Relaxed point defects in TbFeSi2 (Cmcm)

Each is one defect in a periodic cell, named by the atoms that it adds and removes. Nearby atoms may have rearranged, and its site needn't be the most stable one. Unless it was free, the lattice is the bulk crystal's, which may come from another functional.

One Tb vacancy (Fe20Si40Tb19, net moment 0.2 μB), relaxed in r2SCAN:
79
Lattice="-7.8767 0 3.9448 -3.9384 0 -7.8895 -11.8151 -17.2965 19.7238" pbc="T T T"
Si -5.912 -2.971 -2.959
Si -9.892 -0.619 -2.954
Si -5.923 -0.604 -2.977
Si -7.875 -5.657 -0.986
Fe -9.844 -4.317 -0.986
Fe -5.908 -4.315 -0.988
Tb -11.819 -1.754 -0.978
Tb -7.872 -1.727 -0.979
Tb -3.941 -1.726 -0.994
Tb -9.848 -6.912 0.986
Fe -11.818 -4.318 0.988
Fe -7.873 -4.319 0.984
Si -9.846 -2.973 0.986
Si -5.902 -2.971 0.984
Si -9.844 -0.6 0.986
Si -5.889 -0.603 1.003
Si -1.919 -0.619 0.981
Tb -7.87 -1.754 2.949
Si -11.815 -8.026 2.958
Si -11.816 -5.658 2.957
Si -7.876 -5.655 2.958
Fe -9.848 -4.317 2.958
Fe -5.905 -4.314 2.96
Tb -3.938 -1.733 2.958
Si -11.813 -9.268 4.936
Tb -13.783 -6.909 4.93
Tb -9.846 -6.908 4.931
Fe -11.819 -4.327 4.929
Fe -7.876 -4.323 4.932
Fe -3.932 -4.326 4.932
Si -9.855 -2.974 4.929
Si -5.898 -2.974 4.933
Tb -13.784 -10.385 6.905
Tb -9.842 -10.391 6.908
Si -15.754 -8.021 6.9
Si -11.816 -8.024 6.906
Si -7.879 -8.025 6.903
Si -11.816 -5.658 6.903
Si -7.877 -5.656 6.906
Fe -9.85 -4.317 6.9
Fe -13.784 -12.979 8.896
Si -15.754 -11.634 8.861
Si -11.822 -11.638 8.879
Si -15.753 -9.268 8.871
Si -11.818 -9.269 8.879
Si -7.876 -9.275 8.875
Tb -13.786 -6.908 8.876
Tb -9.846 -6.912 8.876
Fe -11.815 -12.99 10.849
Fe -15.748 -12.946 10.832
Tb -9.84 -10.391 10.845
Si -11.817 -8.023 10.849
Si -17.674 -14.318 10.873
Si -13.822 -14.319 10.881
Fe -19.666 -12.98 10.852
Tb -13.789 -10.391 10.853
Tb -19.689 -15.559 12.826
Fe -17.732 -12.966 12.816
Fe -13.776 -12.966 12.826
Si -15.754 -11.653 12.821
Si -11.809 -11.638 12.818
Si -11.811 -9.27 12.82
Si -21.757 -16.663 14.822
Si -17.631 -16.663 14.763
Si -13.891 -16.665 14.77
Si -17.686 -14.32 14.759
Si -13.833 -14.317 14.769
Fe -11.841 -12.98 14.789
Fe -15.761 -12.947 14.809
Tb -13.788 -10.392 14.79
Tb -11.817 -15.553 16.744
Fe -17.723 -12.98 16.744
Tb -19.698 -15.559 16.758
Tb -15.753 -15.554 16.785
Fe -13.784 -12.982 16.766
Si -15.754 -11.634 16.78
Si -17.724 -16.666 18.737
Si -17.723 -14.294 18.737
Si -13.682 -16.665 18.759

One Fe vacancy (Fe19Si40Tb20, net moment 3.4 μB), relaxed in r2SCAN:
79
Lattice="-7.8767 0 3.9448 -3.9384 0 -7.8895 -11.8151 -17.2965 19.7238" pbc="T T T"
Si -5.818 -3.121 -2.965
Si -5.908 -0.69 -2.96
Si -9.846 -0.623 -2.954
Si -7.876 -5.682 -0.986
Fe -9.773 -4.317 -1.047
Tb -11.81 -1.791 -0.98
Tb -7.876 -1.755 -0.986
Tb -3.943 -1.792 -0.992
Fe -5.979 -4.316 -0.927
Tb -9.845 -6.859 0.994
Fe -7.88 -4.335 0.984
Si -9.937 -3.12 0.991
Si -5.913 -2.983 1.004
Si -9.843 -0.69 0.987
Si -5.906 -0.624 0.982
Si -1.968 -0.614 0.986
Si -11.819 -5.549 2.87
Si -11.816 -7.963 2.962
Si -7.857 -5.665 2.97
Fe -9.786 -4.328 3.032
Fe -5.907 -4.325 2.96
Tb -7.875 -1.741 2.955
Tb -3.938 -1.741 2.962
Si -11.814 -9.266 4.916
Tb -13.784 -6.912 4.926
Tb -9.846 -6.9 4.932
Fe -11.808 -4.317 4.921
Fe -7.882 -4.318 4.943
Fe -3.937 -4.335 4.932
Si -9.844 -2.959 4.93
Si -5.903 -2.982 4.914
Fe -9.906 -4.33 6.827
Tb -13.783 -10.384 6.903
Tb -9.841 -10.371 6.902
Si -15.753 -8.025 6.914
Si -11.817 -8.027 6.893
Si -7.876 -7.963 6.9
Si -11.834 -5.667 6.892
Si -7.872 -5.547 6.995
Fe -13.785 -12.976 8.872
Si -15.754 -11.631 8.871
Si -11.814 -11.63 8.877
Si -15.751 -9.265 8.891
Si -11.806 -9.262 8.872
Si -7.876 -9.229 8.877
Tb -13.785 -6.911 8.881
Tb -9.847 -6.86 8.868
Si -17.722 -14.321 10.848
Si -13.786 -14.311 10.85
Fe -11.813 -12.971 10.85
Tb -9.842 -10.373 10.847
Si -11.816 -8.031 10.848
Fe -19.691 -12.976 10.852
Fe -15.757 -12.964 10.851
Tb -13.787 -10.37 10.851
Tb -19.691 -15.568 12.82
Tb -15.757 -15.568 12.822
Fe -17.717 -12.97 12.821
Fe -13.789 -12.968 12.825
Si -15.753 -11.608 12.821
Si -11.816 -11.629 12.82
Si -11.822 -9.262 12.825
Si -21.664 -16.677 14.793
Si -17.719 -16.691 14.812
Si -13.788 -16.694 14.812
Si -17.721 -14.32 14.794
Si -13.787 -14.322 14.793
Fe -15.754 -12.967 14.788
Fe -11.816 -12.974 14.789
Tb -13.787 -10.371 14.794
Tb -19.697 -15.564 16.767
Tb -15.754 -15.58 16.766
Tb -11.811 -15.563 16.763
Fe -17.723 -12.976 16.766
Fe -13.783 -12.979 16.765
Si -15.752 -11.632 16.769
Si -17.721 -16.696 18.718
Si -13.789 -16.692 18.719
Si -17.721 -14.323 18.736

One Si vacancy (Fe20Si39Tb20, net moment 0.5 μB), relaxed in r2SCAN:
79
Lattice="-7.8767 0 3.9448 -3.9384 0 -7.8895 -11.8151 -17.2965 19.7238" pbc="T T T"
Si -5.904 -2.999 -2.957
Si -9.843 -0.618 -2.957
Si -5.909 -0.628 -2.959
Si -7.877 -5.658 -0.987
Fe -9.87 -4.333 -0.991
Tb -11.816 -1.737 -0.986
Tb -7.876 -1.74 -0.984
Tb -3.939 -1.738 -0.987
Tb -9.84 -6.893 0.99
Fe -11.815 -4.353 0.986
Fe -7.874 -4.331 0.994
Si -9.849 -2.999 0.986
Si -5.908 -2.988 0.987
Si -9.845 -0.627 0.987
Si -5.906 -0.621 0.987
Si -1.969 -0.618 0.986
Si -11.816 -8.122 2.822
Si -11.817 -5.729 2.973
Si -7.881 -5.665 2.971
Fe -13.763 -4.332 2.964
Fe -9.869 -4.333 2.964
Fe -5.909 -4.323 2.962
Tb -7.876 -1.738 2.961
Tb -3.938 -1.738 2.958
Si -11.814 -9.231 4.901
Tb -13.785 -6.923 4.918
Tb -9.847 -6.927 4.931
Fe -11.817 -4.325 4.917
Fe -7.874 -4.325 4.944
Fe -3.941 -4.329 4.923
Si -9.846 -2.987 4.93
Si -5.907 -2.986 4.933
Tb -13.783 -10.371 6.903
Tb -9.841 -10.383 6.891
Si -15.743 -8.025 6.906
Si -11.831 -8.024 6.9
Si -11.812 -5.664 6.891
Si -7.878 -5.729 6.888
Fe -9.824 -4.332 6.898
Si -7.878 -8.121 7.038
Fe -13.79 -12.968 8.864
Si -15.754 -11.604 8.89
Si -11.809 -11.644 8.873
Si -11.755 -9.275 8.878
Si -15.75 -9.231 8.905
Tb -13.786 -6.923 8.889
Tb -9.853 -6.895 8.872
Si -17.728 -14.299 10.848
Si -13.788 -14.297 10.845
Fe -19.706 -12.963 10.832
Fe -11.814 -12.975 10.847
Tb -13.778 -10.386 10.836
Si -11.816 -8.02 10.848
Fe -15.759 -12.964 10.884
Tb -9.849 -10.386 10.861
Tb -19.691 -15.552 12.823
Tb -15.753 -15.547 12.821
Fe -17.669 -12.966 12.821
Fe -13.837 -12.967 12.821
Fe -9.837 -12.968 12.832
Si -11.82 -11.645 12.822
Si -15.752 -11.494 12.82
Si -11.87 -9.276 12.819
Si -21.661 -16.67 14.793
Si -17.723 -16.671 14.795
Si -13.784 -16.671 14.796
Si -17.719 -14.299 14.796
Si -13.779 -14.3 14.793
Fe -15.749 -12.964 14.756
Fe -11.801 -12.962 14.81
Tb -13.787 -10.383 14.807
Tb -19.693 -15.552 16.763
Tb -15.752 -15.558 16.762
Tb -11.816 -15.557 16.768
Fe -13.783 -12.961 16.766
Si -15.752 -11.605 16.751
Si -17.723 -16.679 18.736
Si -13.786 -16.67 18.735
Si -17.722 -14.316 18.738
